Relaxed structures: Pm-3m YPd3(100) on I-42d ZnSiAs2(110)

8 cells of YPd3(100) on 3 of ZnSiAs2(110), with [001] along [1-10]; the film is strained by +0.1% and −3.2% in the plane and +1.7% along its normal. The learned potential PET-MAD placed the film on the substrate, for up to three pairs of terminations. DFT then relaxed up to 6 Å on each side of the interface, with the rest of the substrate held and the rest of the film rigid, and the same atoms of each slab alone.

The interface (72 As, 72 Pd, 36 Si, 24 Y and 36 Zn atoms), relaxed in r2SCAN+rVV10:
240
Lattice="4.6433 6.4012 0 -15.5586 6.4012 0 0 0 48" pbc="T T F"
As -5.364 3.942 6.848
As 1.37 3.942 6.848
As -7.455 10.343 6.848
As -1.009 0.596 7.153
As -9.833 6.998 7.153
As -3.099 6.998 7.153
Zn -0.705 3.013 7.647
Zn -9.53 9.414 7.647
Zn -2.796 9.414 7.647
Si -11.905 6.024 7.669
Si -5.171 6.024 7.669
Si 1.563 6.024 7.669
Zn -4.47 3.272 9.091
Zn 2.264 3.272 9.091
As -13.288 7.196 9.143
As -6.554 7.196 9.143
As 0.18 7.196 9.143
Zn -6.561 9.673 9.091
Si -15.523 6.389 9.179
Si -8.789 6.389 9.179
Si -2.055 6.389 9.179
As -8.876 4.024 9.285
As -2.142 4.024 9.285
As -10.967 10.425 9.285
As -1.049 0.818 11.137
As -9.873 7.219 11.137
As -3.14 7.219 11.137
Si -1.048 3.183 11.198
As -5.544 3.961 11.214
As 1.19 3.961 11.214
Zn -12.174 6.41 11.202
Zn -5.44 6.41 11.202
Zn 1.294 6.41 11.202
Si -9.873 9.584 11.198
Si -3.139 9.584 11.198
As -7.635 10.363 11.214
As -8.912 3.96 13.111
As -2.178 3.96 13.111
As -11.002 10.362 13.111
Zn 0 0 13.161
Si -4.412 3.201 13.161
Si 2.322 3.201 13.161
Zn -8.825 6.401 13.161
Zn -2.091 6.401 13.161
As -13.265 7.242 13.211
As -6.531 7.242 13.211
As 0.203 7.242 13.211
Si -6.503 9.602 13.161
Zn -7.779 3.201 15.138
Zn -1.045 3.201 15.138
As -5.486 4.041 15.088
As 1.248 4.041 15.088
Si -12.192 6.401 15.138
Si -5.458 6.401 15.138
Si 1.276 6.401 15.138
Zn -9.87 9.602 15.138
As -7.577 10.442 15.088
As -1.132 0.76 15.188
As -9.957 7.161 15.188
As -3.223 7.161 15.188
Si 0 0 17.115
Zn -4.412 3.201 17.115
Zn 2.322 3.201 17.115
Si -8.825 6.401 17.115
Si -2.091 6.401 17.115
As -13.324 7.161 17.065
As -6.59 7.161 17.065
As 0.144 7.161 17.065
Zn -6.503 9.602 17.115
As -8.853 4.041 17.165
As -2.119 4.041 17.165
As -10.944 10.442 17.165
As -1.074 0.841 19.042
As -9.898 7.242 19.042
As -3.164 7.242 19.042
Si -7.779 3.201 19.092
Si -1.045 3.201 19.092
As -5.545 3.96 19.142
As 1.189 3.96 19.142
Zn -12.192 6.401 19.092
Zn -5.458 6.401 19.092
Zn 1.276 6.401 19.092
Si -9.87 9.602 19.092
As -7.635 10.362 19.142
As -8.912 3.96 21.019
As -2.178 3.96 21.019
As -11.002 10.362 21.019
Zn 0 0 21.069
Si -4.412 3.201 21.069
Si 2.322 3.201 21.069
Zn -8.825 6.401 21.069
Zn -2.091 6.401 21.069
As -13.265 7.242 21.119
As -6.531 7.242 21.119
As 0.203 7.242 21.119
Si -6.503 9.602 21.069
Zn -7.779 3.201 23.046
Zn -1.045 3.201 23.046
As -5.486 4.041 22.996
As 1.248 4.041 22.996
Si -12.192 6.401 23.046
Si -5.458 6.401 23.046
Si 1.276 6.401 23.046
Zn -9.87 9.602 23.046
As -7.577 10.442 22.996
As -1.132 0.76 23.096
As -9.957 7.161 23.096
As -3.223 7.161 23.096
As 0.056 7.161 24.913
As -2.215 4.02 25.012
Si -2.144 6.37 25.006
As -13.311 7.16 24.972
As -6.575 7.168 25.043
Zn -13.122 9.576 24.952
Si -10.887 12.749 24.95
Zn -4.48 3.189 25.058
As -8.811 4.046 25.075
Si -8.832 6.429 25.07
Zn -6.478 9.644 25.086
As -10.863 10.432 25.105
As -1.292 0.711 26.691
Zn 1.112 6.08 26.734
Si -1.104 3.04 26.811
Si -7.693 3.232 27.017
As 1.121 3.671 26.985
As -3.129 7.2 26.976
As -9.918 7.38 27.008
Zn -5.451 6.341 27.103
Zn -12.284 6.441 27.071
Si -9.802 9.744 27.119
As -5.418 3.842 27.221
As -7.486 10.412 27.22
As -8.537 4.719 28.647
Zn 3.609 6.443 28.949
As -1.944 3.245 29.041
Zn -2.356 5.993 28.952
As -11.333 10.117 28.995
As 0.466 6.398 29.087
As -13.825 6.862 29.116
Zn -8.573 7.543 29.054
Si 1.171 3.432 29.334
Si -10.861 4.493 29.329
As -5.661 7.824 29.256
Si -4.896 2.777 29.375
Pd -2.926 1.521 30.543
Pd -0.089 1.851 30.51
Pd -3.573 4.312 30.564
Pd -0.616 4.65 30.564
Pd 2.178 5.131 30.602
Pd -12.792 8.599 30.55
Pd -7.296 9.238 30.61
Pd -4.496 9.712 30.629
Pd -6.451 3.811 30.688
Pd -12.348 5.716 30.698
Pd -6.905 6.407 30.702
Pd -3.95 6.986 30.724
Pd -1.181 7.43 30.677
Pd -10.03 8.887 30.71
Pd -10.469 11.732 30.652
Pd -9.637 6.095 30.843
Pd -1.795 2.984 32.72
Pd -5.154 5.348 32.728
Pd 0.507 6.203 32.742
Pd -14.064 6.983 32.729
Pd -11.761 10.198 32.732
Y -4.652 2.602 32.796
Y 1.017 3.392 32.782
Pd -10.816 4.506 32.816
Y 3.341 6.602 32.811
Y -11.261 7.362 32.832
Pd -8.468 7.743 32.81
Y -5.671 8.117 32.806
Pd -2.826 8.538 32.768
Y -8.946 10.538 32.813
Y -8.019 4.918 32.927
Y -2.314 5.754 32.88
Pd -2.979 1.376 34.814
Pd -0.165 1.78 34.822
Pd -3.481 4.154 34.839
Pd -0.649 4.566 34.825
Pd 2.154 4.979 34.821
Pd -12.443 5.765 34.838
Pd -3.98 6.944 34.848
Pd -1.147 7.369 34.838
Pd -12.922 8.579 34.826
Pd -10.118 8.97 34.847
Pd -10.597 11.779 34.825
Pd -6.294 3.753 34.852
Pd -9.629 6.151 34.869
Pd -6.792 6.548 34.855
Pd -7.301 9.346 34.859
Pd -4.484 9.724 34.863
Y -4.645 2.56 36.905
Pd -1.83 2.961 36.913
Y 0.986 3.36 36.905
Pd -10.77 4.562 36.913
Y -7.954 4.96 36.905
Pd -5.14 5.362 36.913
Y -2.324 5.76 36.905
Pd 0.491 6.162 36.913
Y 3.307 6.56 36.905
Pd -14.08 6.962 36.913
Y -11.264 7.361 36.905
Pd -8.449 7.762 36.913
Y -5.633 8.161 36.905
Pd -2.818 8.562 36.913
Pd -11.758 10.163 36.913
Y -8.942 10.561 36.905
Pd -2.991 1.362 38.998
Pd -0.176 1.76 39.014
Pd -6.3 3.762 38.998
Pd -3.486 4.161 39.014
Pd -0.669 4.562 38.998
Pd 2.145 4.961 39.014
Pd -12.426 5.761 39.014
Pd -9.609 6.163 38.998
Pd -6.795 6.561 39.014
Pd -3.978 6.963 38.998
Pd -1.164 7.362 39.014
Pd -12.919 8.563 38.998
Pd -10.104 8.962 39.014
Pd -7.288 9.363 38.998
Pd -4.473 9.762 39.014
Pd -10.597 11.764 38.998
Pd -1.83 2.963 40.89
Pd -10.77 4.564 40.89
Pd -5.139 5.364 40.89
Pd 0.492 6.164 40.89
Pd -14.079 6.964 40.89
Pd -8.448 7.764 40.89
Pd -2.817 8.565 40.89
Pd -11.758 10.165 40.89
Y -4.645 2.566 41.155
Y 0.986 3.366 41.155
Y -7.954 4.966 41.155
Y -2.323 5.766 41.155
Y 3.308 6.567 41.155
Y -11.263 7.367 41.155
Y -5.633 8.167 41.155
Y -8.942 10.567 41.155

The strained slab of Pm-3m YPd3(100) alone (72 Pd and 24 Y atoms), relaxed in r2SCAN+rVV10:
96
Lattice="4.6433 6.4012 0 -15.5586 6.4012 0 0 0 24" pbc="T T F"
Pd -3.008 1.34 6.808
Pd -0.193 1.74 6.808
Pd -6.318 3.74 6.808
Pd -3.502 4.14 6.808
Pd -0.687 4.54 6.808
Pd 2.129 4.941 6.808
Pd -12.442 5.741 6.808
Pd -9.627 6.141 6.808
Pd -6.811 6.541 6.808
Pd -3.996 6.941 6.808
Pd -1.181 7.341 6.808
Pd -12.936 8.541 6.808
Pd -10.121 8.941 6.808
Pd -7.305 9.341 6.808
Pd -4.49 9.741 6.808
Pd -10.614 11.742 6.808
Y -4.663 2.539 8.817
Pd -1.847 2.939 8.833
Y 0.968 3.339 8.817
Pd -10.788 4.54 8.833
Y -7.972 4.94 8.817
Pd -5.157 5.34 8.833
Y -2.341 5.74 8.817
Pd 0.474 6.14 8.833
Y 3.29 6.54 8.817
Pd -14.097 6.94 8.833
Y -11.281 7.34 8.817
Pd -8.466 7.74 8.833
Y -5.65 8.14 8.817
Pd -2.835 8.541 8.833
Pd -11.775 10.141 8.833
Y -8.96 10.541 8.817
Pd -3.008 1.339 10.9
Pd -0.193 1.739 10.895
Pd -6.317 3.739 10.9
Pd -3.502 4.139 10.895
Pd -0.686 4.539 10.9
Pd 2.129 4.939 10.895
Pd -12.442 5.739 10.895
Pd -9.626 6.14 10.9
Pd -6.811 6.54 10.895
Pd -3.995 6.94 10.9
Pd -1.18 7.34 10.895
Pd -12.936 8.54 10.9
Pd -10.12 8.94 10.895
Pd -7.305 9.34 10.9
Pd -4.489 9.74 10.895
Pd -10.614 11.741 10.9
Y -4.662 2.537 12.942
Pd -1.847 2.939 12.949
Y 0.969 3.337 12.942
Pd -10.787 4.539 12.949
Y -7.971 4.938 12.942
Pd -5.156 5.34 12.949
Y -2.34 5.738 12.942
Pd 0.474 6.14 12.949
Y 3.291 6.538 12.942
Pd -14.097 6.94 12.949
Y -11.28 7.338 12.942
Pd -8.466 7.74 12.949
Y -5.65 8.138 12.942
Pd -2.835 8.54 12.949
Pd -11.775 10.14 12.949
Y -8.959 10.539 12.942
Pd -3.008 1.339 15.035
Pd -6.317 3.74 15.035
Pd -0.686 4.54 15.035
Pd -9.626 6.14 15.035
Pd -3.995 6.94 15.035
Pd -12.935 8.541 15.035
Pd -7.305 9.341 15.035
Pd -10.614 11.741 15.035
Pd -0.193 1.738 15.051
Pd -3.502 4.138 15.051
Pd 2.129 4.939 15.051
Pd -12.443 5.739 15.051
Pd -6.812 6.539 15.051
Pd -1.181 7.339 15.051
Pd -10.121 8.939 15.051
Pd -4.49 9.739 15.051
Pd -1.847 2.941 16.927
Pd -10.787 4.541 16.927
Pd -5.156 5.342 16.927
Pd 0.475 6.142 16.927
Pd -14.096 6.942 16.927
Pd -8.465 7.742 16.927
Pd -2.834 8.542 16.927
Pd -11.774 10.143 16.927
Y -4.662 2.543 17.192
Y 0.969 3.344 17.192
Y -7.971 4.944 17.192
Y -2.34 5.744 17.192
Y 3.291 6.544 17.192
Y -11.28 7.344 17.192
Y -5.649 8.145 17.192
Y -8.959 10.545 17.192

The interface (72 As, 72 Pd, 36 Si, 24 Y and 36 Zn atoms), relaxed in r2SCAN+rVV10:
240
Lattice="4.6433 6.4012 0 -15.5586 6.4012 0 0 0 48" pbc="T T F"
As -5.364 3.942 6.629
As 1.37 3.942 6.629
As -7.455 10.343 6.629
As -1.009 0.596 6.934
As -9.833 6.998 6.934
As -3.099 6.998 6.934
Zn -0.705 3.013 7.428
Zn -9.53 9.414 7.428
Zn -2.796 9.414 7.428
Si -11.905 6.024 7.451
Si -5.171 6.024 7.451
Si 1.563 6.024 7.451
Zn -4.47 3.272 8.872
Zn 2.264 3.272 8.872
As -13.288 7.196 8.924
As -6.554 7.196 8.924
As 0.18 7.196 8.924
Zn -6.561 9.673 8.872
Si -15.523 6.389 8.96
Si -8.789 6.389 8.96
Si -2.055 6.389 8.96
As -8.876 4.024 9.066
As -2.142 4.024 9.066
As -10.967 10.425 9.066
As -1.049 0.818 10.918
As -9.873 7.219 10.918
As -3.14 7.219 10.918
Si -1.048 3.183 10.98
As -5.544 3.961 10.996
As 1.19 3.961 10.996
Zn -12.174 6.41 10.983
Zn -5.44 6.41 10.983
Zn 1.294 6.41 10.983
Si -9.873 9.584 10.98
Si -3.139 9.584 10.98
As -7.635 10.363 10.996
Zn 0 0 12.942
Si -4.412 3.201 12.942
Si 2.322 3.201 12.942
As -8.912 3.96 12.892
As -2.178 3.96 12.892
Zn -8.825 6.401 12.942
Zn -2.091 6.401 12.942
Si -6.503 9.602 12.942
As -11.002 10.362 12.892
As -13.265 7.242 12.992
As -6.531 7.242 12.992
As 0.203 7.242 12.992
Zn -7.779 3.201 14.919
Zn -1.045 3.201 14.919
As -5.486 4.041 14.869
As 1.248 4.041 14.869
Si -12.192 6.401 14.919
Si -5.458 6.401 14.919
Si 1.276 6.401 14.919
Zn -9.87 9.602 14.919
As -7.577 10.442 14.869
As -1.132 0.76 14.969
As -9.957 7.161 14.969
As -3.223 7.161 14.969
As -13.324 7.161 16.846
As -6.59 7.161 16.846
As 0.144 7.161 16.846
Si 0 0 16.896
Zn -4.412 3.201 16.896
Zn 2.322 3.201 16.896
As -8.853 4.041 16.946
As -2.119 4.041 16.946
Si -8.825 6.401 16.896
Si -2.091 6.401 16.896
Zn -6.503 9.602 16.896
As -10.944 10.442 16.946
As -1.074 0.841 18.823
As -9.898 7.242 18.823
As -3.164 7.242 18.823
Si -7.779 3.201 18.873
Si -1.045 3.201 18.873
As -5.545 3.96 18.923
As 1.189 3.96 18.923
Zn -12.192 6.401 18.873
Zn -5.458 6.401 18.873
Zn 1.276 6.401 18.873
Si -9.87 9.602 18.873
As -7.635 10.362 18.923
As -8.912 3.96 20.8
As -2.178 3.96 20.8
As -11.002 10.362 20.8
Zn 0 0 20.85
Si -4.412 3.201 20.85
Si 2.322 3.201 20.85
Zn -8.825 6.401 20.85
Zn -2.091 6.401 20.85
As -13.265 7.242 20.9
As -6.531 7.242 20.9
As 0.203 7.242 20.9
Si -6.503 9.602 20.85
Zn -7.779 3.201 22.827
Zn -1.045 3.201 22.827
As -5.486 4.041 22.777
As 1.248 4.041 22.777
Si -12.192 6.401 22.827
Si -5.458 6.401 22.827
Si 1.276 6.401 22.827
Zn -9.87 9.602 22.827
As -7.577 10.442 22.777
As -1.132 0.76 22.877
As -9.957 7.161 22.877
As -3.223 7.161 22.877
As -13.352 7.185 24.728
Zn -4.376 3.226 24.803
As -8.861 4.066 24.794
Si -8.836 6.421 24.807
Si -2.087 6.402 24.837
Si 4.634 6.404 24.796
As -6.6 7.191 24.754
As 0.147 7.194 24.751
Zn -13.203 9.61 24.772
Zn -6.517 9.636 24.848
As -2.082 4.04 24.876
As -10.923 10.451 24.857
Si -7.714 3.201 26.649
As -10.024 7.269 26.698
As -1.04 0.849 26.752
Si -0.941 3.214 26.783
As 1.263 4.031 26.761
Zn -5.506 6.347 26.752
Zn -12.336 6.424 26.782
Zn 1.247 6.453 26.792
As -3.195 7.251 26.77
Si -9.832 9.627 26.775
As -5.473 3.934 26.859
As -7.624 10.414 26.907
As -8.927 3.902 28.506
Zn -15.128 6.495 28.528
Zn -8.9 6.372 28.618
As -6.672 7.253 28.743
Si 2.329 3.483 28.807
As -2.026 3.763 28.783
As -10.917 10.434 28.763
Si -4.384 3.372 28.931
As 0.312 7.148 28.903
As -12.982 7.482 28.947
Si -6.503 9.615 28.884
Zn -2.2 7.304 29.029
Pd -1.819 2.281 30.984
Pd -4.989 4.577 31.04
Pd 0.578 5.538 31.006
Y 3.291 5.854 31.016
Pd -14.073 6.311 31.037
Y -11.132 6.636 31.042
Pd -8.293 7.074 31.03
Y -8.875 9.858 31.034
Y 0.907 2.659 31.146
Y -7.782 4.267 31.053
Pd -11.722 9.46 31.083
Y -2.234 5.12 31.201
Y -5.381 7.477 31.165
Pd -6.088 10.272 31.152
Pd -2.717 7.884 31.411
Y -0.003 8.278 31.395
Pd -0.134 1.056 33.113
Pd 2.216 4.289 33.086
Pd -12.37 5.108 33.086
Pd -9.5 5.511 33.077
Pd -6.691 5.892 33.104
Pd -12.844 7.884 33.088
Pd -10.023 8.281 33.066
Pd -7.219 8.675 33.133
Pd -10.528 11.092 33.052
Pd -3.359 3.489 33.239
Pd -0.583 3.886 33.153
Pd -3.918 6.219 33.23
Pd 1.77 7.066 33.16
Pd -4.405 9.157 33.174
Pd -6.224 3.164 33.273
Pd -1.065 6.627 33.294
Pd -1.719 2.271 35.232
Y 1.087 2.68 35.225
Pd 0.608 5.474 35.241
Y 3.407 5.872 35.234
Pd -13.996 6.291 35.192
Y -11.186 6.702 35.207
Pd -8.384 7.106 35.211
Y -5.567 7.503 35.236
Pd -2.742 7.893 35.239
Pd -11.666 9.493 35.188
Y -8.872 9.899 35.209
Pd -6.067 10.318 35.208
Y -4.544 1.887 35.285
Y -7.896 4.323 35.252
Pd -5.062 4.697 35.284
Y -2.23 5.07 35.304
Pd -0.091 1.09 37.28
Pd -6.216 3.091 37.283
Pd -3.4 3.491 37.28
Pd -0.585 3.891 37.283
Pd 2.231 4.291 37.28
Pd -12.341 5.091 37.28
Pd -9.525 5.492 37.283
Pd -6.71 5.891 37.28
Pd -3.894 6.292 37.283
Pd -1.079 6.691 37.28
Pd 1.737 7.092 37.283
Pd -12.834 7.892 37.283
Pd -10.019 8.291 37.28
Pd -7.203 8.692 37.283
Pd -4.388 9.092 37.28
Pd -10.512 11.093 37.283
Pd -1.745 2.293 39.349
Pd -5.055 4.694 39.349
Pd 0.576 5.494 39.349
Pd -13.995 6.294 39.349
Pd -8.364 7.094 39.349
Pd -2.733 7.894 39.349
Pd -11.673 9.495 39.349
Pd -6.042 10.295 39.349
Y -4.56 1.891 39.38
Y 1.071 2.692 39.38
Y -7.87 4.292 39.38
Y -2.239 5.092 39.38
Y 3.392 5.892 39.38
Y -11.179 6.692 39.38
Y -5.548 7.492 39.38
Y -8.857 9.893 39.38
Pd -0.091 1.093 41.372
Pd -6.215 3.095 41.362
Pd -3.401 3.494 41.372
Pd -0.584 3.895 41.362
Pd 2.23 4.294 41.372
Pd -12.341 5.094 41.372
Pd -9.525 5.495 41.362
Pd -6.71 5.894 41.372
Pd -3.894 6.295 41.362
Pd -1.079 6.694 41.372
Pd 1.737 7.095 41.362
Pd -12.834 7.896 41.362
Pd -10.019 8.294 41.372
Pd -7.203 8.696 41.362
Pd -4.388 9.095 41.372
Pd -10.512 11.096 41.362

The strained slab of Pm-3m YPd3(100) alone (72 Pd and 24 Y atoms), relaxed in r2SCAN+rVV10:
96
Lattice="4.6433 6.4012 0 -15.5586 6.4012 0 0 0 24" pbc="T T F"
Y -4.568 1.922 6.909
Y 1.063 2.722 6.909
Y -7.877 4.322 6.909
Y -2.246 5.123 6.909
Y 3.385 5.923 6.909
Y -11.187 6.723 6.909
Y -5.556 7.523 6.909
Y -8.865 9.924 6.909
Pd -1.753 2.322 7.072
Pd -5.062 4.722 7.072
Pd 0.569 5.522 7.072
Pd -14.002 6.323 7.072
Pd -8.371 7.123 7.072
Pd -2.74 7.923 7.072
Pd -11.68 9.523 7.072
Pd -6.049 10.323 7.072
Pd -0.098 1.122 8.969
Pd -6.223 3.122 8.983
Pd -3.407 3.522 8.969
Pd -0.592 3.922 8.983
Pd 2.224 4.322 8.969
Pd -12.347 5.122 8.969
Pd -9.532 5.522 8.983
Pd -6.716 5.923 8.969
Pd -3.901 6.323 8.983
Pd -1.086 6.723 8.969
Pd 1.73 7.123 8.983
Pd -12.841 7.923 8.983
Pd -10.026 8.323 8.969
Pd -7.21 8.723 8.983
Pd -4.395 9.123 8.969
Pd -10.52 11.123 8.983
Y -4.568 1.922 11.056
Pd -1.753 2.322 11.051
Y 1.063 2.722 11.056
Y -7.877 4.322 11.056
Pd -5.062 4.722 11.051
Y -2.246 5.122 11.056
Pd 0.569 5.522 11.051
Y 3.385 5.922 11.056
Pd -14.002 6.323 11.051
Y -11.187 6.723 11.056
Pd -8.371 7.123 11.051
Y -5.556 7.523 11.056
Pd -2.74 7.923 11.051
Pd -11.68 9.523 11.051
Y -8.865 9.923 11.056
Pd -6.049 10.323 11.051
Pd -0.098 1.121 13.099
Pd -6.223 3.122 13.102
Pd -3.407 3.522 13.099
Pd -0.592 3.922 13.102
Pd 2.224 4.322 13.099
Pd -12.348 5.122 13.099
Pd -9.532 5.523 13.102
Pd -6.717 5.922 13.099
Pd -3.901 6.323 13.102
Pd -1.086 6.722 13.099
Pd 1.73 7.123 13.102
Pd -12.841 7.923 13.102
Pd -10.026 8.322 13.099
Pd -7.21 8.723 13.102
Pd -4.395 9.123 13.099
Pd -10.519 11.124 13.102
Y -4.567 1.923 15.199
Pd -1.752 2.324 15.168
Y 1.064 2.723 15.199
Y -7.877 4.323 15.199
Pd -5.062 4.725 15.168
Y -2.246 5.123 15.199
Pd 0.569 5.525 15.168
Y 3.385 5.923 15.199
Pd -14.002 6.325 15.168
Y -11.186 6.723 15.199
Pd -8.371 7.125 15.168
Y -5.555 7.524 15.199
Pd -2.74 7.925 15.168
Pd -11.68 9.526 15.168
Y -8.864 9.924 15.199
Pd -6.049 10.326 15.168
Pd -0.099 1.124 17.191
Pd -6.222 3.126 17.18
Pd -3.408 3.525 17.191
Pd -0.591 3.926 17.18
Pd 2.223 4.325 17.191
Pd -12.348 5.125 17.191
Pd -9.531 5.526 17.18
Pd -6.717 5.925 17.191
Pd -3.901 6.326 17.18
Pd -1.086 6.725 17.191
Pd 1.73 7.126 17.18
Pd -12.841 7.927 17.18
Pd -10.026 8.325 17.191
Pd -7.21 8.727 17.18
Pd -4.395 9.126 17.191
Pd -10.519 11.127 17.18
